Relaxed structures from a DFT study of MoOI4 adsorbed on Si-terminated Mo3Si(110)

They can include metastable forms and reference structures, such as a clean host or a free molecule. Learned potentials proposed many of the starting structures, and made any amorphous part.

A slab (I4Mo49OSi24), relaxed in rev-vdW-DF2 with the first 32 atoms held:
78
Lattice="11.9807 0 0 -3.9936 11.2955 0 0 0 25" pbc="T T F"
Si 5.99 0 6
Si 9.984 1.412 6
Si 1.997 2.824 6
Si 5.99 4.236 6
Si -1.997 5.648 6
Si 1.997 7.06 6
Si 5.99 8.472 6
Si -1.997 9.884 6
Mo 0.499 0.706 6.865
Mo 3.494 0.706 6.865
Mo -0.499 3.53 6.865
Mo 8.486 3.53 6.865
Mo 4.493 6.354 6.865
Mo 7.488 6.354 6.865
Mo 0.499 9.178 6.865
Mo 3.494 9.178 6.865
Mo 7.987 0.706 7.729
Mo 5.99 2.118 7.729
Mo 3.994 3.53 7.729
Mo 1.997 4.942 7.729
Mo 0 6.354 7.729
Mo -1.997 7.766 7.729
Mo 7.987 9.178 7.729
Mo 5.99 10.589 7.729
Mo 1.498 2.118 8.594
Mo 10.483 2.118 8.594
Mo 6.489 4.942 8.594
Mo 9.485 4.942 8.594
Mo 2.496 7.766 8.594
Mo 5.491 7.766 8.594
Mo -1.498 10.589 8.594
Mo 1.498 10.589 8.594
Si 3.986 1.416 9.442
Si 7.99 2.845 9.446
Si 0 4.236 9.439
Si 7.977 7.042 9.443
Si 0.016 8.475 9.438
Si 3.988 9.877 9.442
Si 7.986 11.288 9.423
Si 3.995 5.658 9.465
Mo 9.434 0.63 10.316
Mo 6.532 0.811 10.316
Mo 5.402 3.472 10.321
Mo 2.542 3.617 10.334
Mo 1.457 6.247 10.328
Mo -1.415 6.417 10.315
Mo -2.559 9.091 10.313
Mo 6.554 9.259 10.322
Mo 1.987 0.675 11.106
Mo -0.014 2.109 11.078
Mo 2.008 9.188 11.149
Mo 0.005 10.582 11.145
Mo 9.993 3.536 11.164
Mo 7.981 4.946 11.163
Mo 5.989 6.358 11.172
Mo 4.004 7.772 11.161
Mo 7.555 2.187 12.101
Mo 8.437 7.711 12.113
Mo -0.449 7.838 12.094
Mo 4.476 10.561 12.099
Mo 7.568 10.705 12.107
Mo 4.421 1.936 12.163
Mo 0.395 4.8 12.235
Mo 3.547 5.051 12.268
Si 2.021 2.738 12.632
Si 6.071 0.047 12.686
Si 9.978 1.402 12.733
Si 5.944 4.134 12.68
Si -1.99 5.737 12.676
Si 1.933 7.046 12.654
Si 6.043 8.557 12.701
Si -2.03 9.823 12.682
O 0.415 4.75 14.307
Mo 1.717 3.688 14.866
I -0.243 1.391 15.01
I 3.908 1.623 14.98
I 3.65 5.589 15.088
I 1.684 3.419 17.556

A slab (I4Mo49OSi24, net moment 0.2 μB), relaxed in rev-vdW-DF2 with the first 32 atoms held:
78
Lattice="11.9807 0 0 -3.9936 11.2955 0 0 0 25" pbc="T T F"
Si 5.99 0 6
Si 9.984 1.412 6
Si 1.997 2.824 6
Si 5.99 4.236 6
Si -1.997 5.648 6
Si 1.997 7.06 6
Si 5.99 8.472 6
Si -1.997 9.884 6
Mo 0.499 0.706 6.865
Mo 3.494 0.706 6.865
Mo -0.499 3.53 6.865
Mo 8.486 3.53 6.865
Mo 4.493 6.354 6.865
Mo 7.488 6.354 6.865
Mo 0.499 9.178 6.865
Mo 3.494 9.178 6.865
Mo 7.987 0.706 7.729
Mo 5.99 2.118 7.729
Mo 3.994 3.53 7.729
Mo 1.997 4.942 7.729
Mo 0 6.354 7.729
Mo -1.997 7.766 7.729
Mo 7.987 9.178 7.729
Mo 5.99 10.589 7.729
Mo 1.498 2.118 8.594
Mo 10.483 2.118 8.594
Mo 6.489 4.942 8.594
Mo 9.485 4.942 8.594
Mo 2.496 7.766 8.594
Mo 5.491 7.766 8.594
Mo -1.498 10.589 8.594
Mo 1.498 10.589 8.594
Si 7.995 2.832 9.435
Si 0.004 4.22 9.43
Si 4.003 5.658 9.439
Si 7.981 7.056 9.431
Si 0.007 8.483 9.424
Si 3.997 9.893 9.436
Si -0.003 0.026 9.453
Si 3.992 1.413 9.471
Mo 6.529 0.773 10.306
Mo 5.456 3.444 10.32
Mo 2.564 3.598 10.313
Mo 1.43 6.269 10.316
Mo -1.438 6.453 10.315
Mo -2.557 9.102 10.321
Mo 6.533 9.275 10.316
Mo 9.418 0.645 10.369
Mo 10.018 3.578 11.107
Mo 7.998 4.961 11.146
Mo 5.999 6.357 11.139
Mo 3.995 7.766 11.144
Mo 1.979 9.158 11.148
Mo 1.994 0.705 11.17
Mo 0.011 2.137 11.189
Mo -0.013 10.574 11.152
Mo 7.568 2.259 12.102
Mo 0.46 4.886 12.122
Mo 3.562 5.026 12.068
Mo 8.456 7.716 12.114
Mo -0.463 7.821 12.11
Mo 4.369 10.353 12.141
Mo 7.536 10.668 12.113
Mo 4.467 2.013 12.237
Si 5.998 0.031 12.669
Si 10.009 1.372 12.748
Si 2.069 2.917 12.685
Si 5.958 4.228 12.744
Si -1.951 5.703 12.689
Si 1.961 6.99 12.682
Si 6.067 8.507 12.685
Si -2.042 9.829 12.701
O 8.828 1.996 13.804
Mo 6.837 1.634 14.475
I 3.927 10.356 14.907
I 4.13 1.454 15.071
I 6.498 4.42 15.267
I 7.777 1.744 17.14

A slab (I4Mo49OSi24), relaxed in rev-vdW-DF2 with the first 32 atoms held:
78
Lattice="11.9807 0 0 -3.9936 11.2955 0 0 0 25" pbc="T T F"
Si 5.99 0 6
Si 9.984 1.412 6
Si 1.997 2.824 6
Si 5.99 4.236 6
Si -1.997 5.648 6
Si 1.997 7.06 6
Si 5.99 8.472 6
Si -1.997 9.884 6
Mo 0.499 0.706 6.865
Mo 3.494 0.706 6.865
Mo -0.499 3.53 6.865
Mo 8.486 3.53 6.865
Mo 4.493 6.354 6.865
Mo 7.488 6.354 6.865
Mo 0.499 9.178 6.865
Mo 3.494 9.178 6.865
Mo 7.987 0.706 7.729
Mo 5.99 2.118 7.729
Mo 3.994 3.53 7.729
Mo 1.997 4.942 7.729
Mo 0 6.354 7.729
Mo -1.997 7.766 7.729
Mo 7.987 9.178 7.729
Mo 5.99 10.589 7.729
Mo 1.498 2.118 8.594
Mo 10.483 2.118 8.594
Mo 6.489 4.942 8.594
Mo 9.485 4.942 8.594
Mo 2.496 7.766 8.594
Mo 5.491 7.766 8.594
Mo -1.498 10.589 8.594
Mo 1.498 10.589 8.594
Si 3.987 1.395 9.427
Si 7.999 2.836 9.438
Si -0.017 4.226 9.438
Si 3.994 5.659 9.431
Si 7.981 7.043 9.438
Si 3.993 9.872 9.44
Si -0.005 8.47 9.453
Si -3.989 11.29 9.453
Mo 9.444 0.618 10.319
Mo 6.553 0.793 10.32
Mo 5.432 3.437 10.312
Mo 2.563 3.607 10.314
Mo 1.428 6.289 10.3
Mo -2.534 9.092 10.312
Mo 6.554 9.243 10.314
Mo -1.466 6.437 10.353
Mo 2.003 0.712 11.145
Mo 5.968 6.321 11.118
Mo 2.009 9.193 11.14
Mo 0.007 2.116 11.159
Mo 9.982 3.521 11.172
Mo 7.991 4.928 11.172
Mo 3.984 7.754 11.163
Mo 0.002 10.597 11.156
Mo 0.457 4.849 12.04
Mo 4.454 2.055 12.105
Mo 7.528 2.166 12.116
Mo 3.544 4.997 12.11
Mo 8.404 7.619 12.136
Mo 4.435 10.53 12.108
Mo 7.567 10.724 12.147
Mo -0.43 7.914 12.202
Si 6.028 0.052 12.696
Si 9.931 1.339 12.701
Si 2.045 2.88 12.683
Si 5.946 4.167 12.688
Si 1.962 6.958 12.669
Si 5.966 8.575 12.666
Si -2.056 9.796 12.682
Si -1.947 5.644 12.809
O -1.919 5.807 14.492
Mo -2.228 7.726 14.508
I 7.053 7.163 14.788
I 0.39 8.347 14.933
I -3.43 10.613 14.945
I -2.339 7.775 17.305

A slab (I4Mo49OSi24), relaxed in rev-vdW-DF2 with the first 32 atoms held:
78
Lattice="11.9807 0 0 -3.9936 11.2955 0 0 0 25" pbc="T T F"
Si 5.99 0 6
Si 9.984 1.412 6
Si 1.997 2.824 6
Si 5.99 4.236 6
Si -1.997 5.648 6
Si 1.997 7.06 6
Si 5.99 8.472 6
Si -1.997 9.884 6
Mo 0.499 0.706 6.865
Mo 3.494 0.706 6.865
Mo -0.499 3.53 6.865
Mo 8.486 3.53 6.865
Mo 4.493 6.354 6.865
Mo 7.488 6.354 6.865
Mo 0.499 9.178 6.865
Mo 3.494 9.178 6.865
Mo 7.987 0.706 7.729
Mo 5.99 2.118 7.729
Mo 3.994 3.53 7.729
Mo 1.997 4.942 7.729
Mo 0 6.354 7.729
Mo -1.997 7.766 7.729
Mo 7.987 9.178 7.729
Mo 5.99 10.589 7.729
Mo 1.498 2.118 8.594
Mo 10.483 2.118 8.594
Mo 6.489 4.942 8.594
Mo 9.485 4.942 8.594
Mo 2.496 7.766 8.594
Mo 5.491 7.766 8.594
Mo -1.498 10.589 8.594
Mo 1.498 10.589 8.594
Si 0.009 0.005 9.441
Si 3.99 1.409 9.428
Si 7.995 2.84 9.427
Si 3.993 5.675 9.444
Si 0.009 8.483 9.44
Si 3.995 9.865 9.438
Si 0.003 4.24 9.455
Si 7.99 7.054 9.455
Mo 9.43 0.619 10.316
Mo 6.564 0.791 10.313
Mo 5.435 3.456 10.321
Mo 2.548 3.614 10.306
Mo -1.444 6.421 10.321
Mo -2.545 9.085 10.314
Mo 6.557 9.242 10.323
Mo 1.422 6.292 10.364
Mo 2.005 0.707 11.145
Mo 0 2.127 11.135
Mo 9.981 3.524 11.128
Mo 0.02 10.624 11.114
Mo 7.98 4.944 11.158
Mo 5.993 6.356 11.174
Mo 3.99 7.764 11.194
Mo 2.017 9.214 11.153
Mo 4.459 2.046 12.111
Mo 7.541 2.18 12.102
Mo 3.59 4.977 12.052
Mo -0.433 7.881 12.142
Mo 4.465 10.55 12.122
Mo 7.53 10.681 12.097
Mo 8.376 7.661 12.186
Mo 0.457 4.803 12.269
Si 6.044 0.077 12.694
Si 9.953 1.373 12.695
Si 2.08 2.815 12.677
Si 5.963 4.169 12.699
Si -1.979 5.646 12.685
Si 1.952 7.079 12.708
Si 6.03 8.559 12.708
Si -2.098 9.886 12.67
O 1.609 5.911 13.907
Mo -0.411 6.456 14.404
I -0.29 9.22 14.76
I -0.363 3.708 14.947
I 8.7 7.073 15.028
I 0.127 6.622 17.14

A slab (I4Mo49OSi24), relaxed in rev-vdW-DF2 with the first 32 atoms held:
78
Lattice="11.9807 0 0 -3.9936 11.2955 0 0 0 25" pbc="T T F"
Si 5.99 0 6
Si 9.984 1.412 6
Si 1.997 2.824 6
Si 5.99 4.236 6
Si -1.997 5.648 6
Si 1.997 7.06 6
Si 5.99 8.472 6
Si -1.997 9.884 6
Mo 0.499 0.706 6.865
Mo 3.494 0.706 6.865
Mo -0.499 3.53 6.865
Mo 8.486 3.53 6.865
Mo 4.493 6.354 6.865
Mo 7.488 6.354 6.865
Mo 0.499 9.178 6.865
Mo 3.494 9.178 6.865
Mo 7.987 0.706 7.729
Mo 5.99 2.118 7.729
Mo 3.994 3.53 7.729
Mo 1.997 4.942 7.729
Mo 0 6.354 7.729
Mo -1.997 7.766 7.729
Mo 7.987 9.178 7.729
Mo 5.99 10.589 7.729
Mo 1.498 2.118 8.594
Mo 10.483 2.118 8.594
Mo 6.489 4.942 8.594
Mo 9.485 4.942 8.594
Mo 2.496 7.766 8.594
Mo 5.491 7.766 8.594
Mo -1.498 10.589 8.594
Mo 1.498 10.589 8.594
Si 3.98 1.406 9.439
Si 7.981 2.837 9.424
Si 0.005 4.232 9.426
Si 3.99 5.675 9.448
Si 7.983 7.045 9.448
Si 4.008 9.878 9.415
Si 7.985 11.293 9.421
Si 0.001 8.471 9.452
Mo 9.426 0.617 10.322
Mo 6.555 0.802 10.311
Mo 5.411 3.472 10.319
Mo 2.546 3.65 10.345
Mo -1.45 6.42 10.34
Mo -2.542 9.063 10.313
Mo 6.572 9.235 10.332
Mo 1.424 6.279 10.384
Mo 1.984 0.647 11.121
Mo -0.014 2.089 11.135
Mo 9.971 3.499 11.095
Mo 2.03 9.238 11.092
Mo 7.974 4.923 11.155
Mo 5.988 6.345 11.191
Mo 4.037 7.801 11.152
Mo 0.013 10.587 11.159
Mo 4.453 2.035 12.096
Mo 7.532 2.173 12.11
Mo 0.37 4.747 12.149
Mo 4.476 10.548 12.123
Mo 7.557 10.671 12.091
Mo 3.537 5.079 12.205
Mo 8.4 7.63 12.208
Mo -0.447 7.821 12.195
Si 2.052 2.711 12.607
Si 6.051 0.055 12.69
Si 9.957 1.381 12.713
Si 5.931 4.155 12.708
Si 9.962 5.587 12.689
Si 2.092 7.179 12.654
Si 6.054 8.554 12.715
Si -2.036 9.8 12.68
O 0.911 7.516 13.826
Mo -0.489 6.142 14.498
I 1.976 4.672 14.663
I 8.91 7.295 15.023
I 10.434 3.671 15.385
I 0.011 6.957 17.074
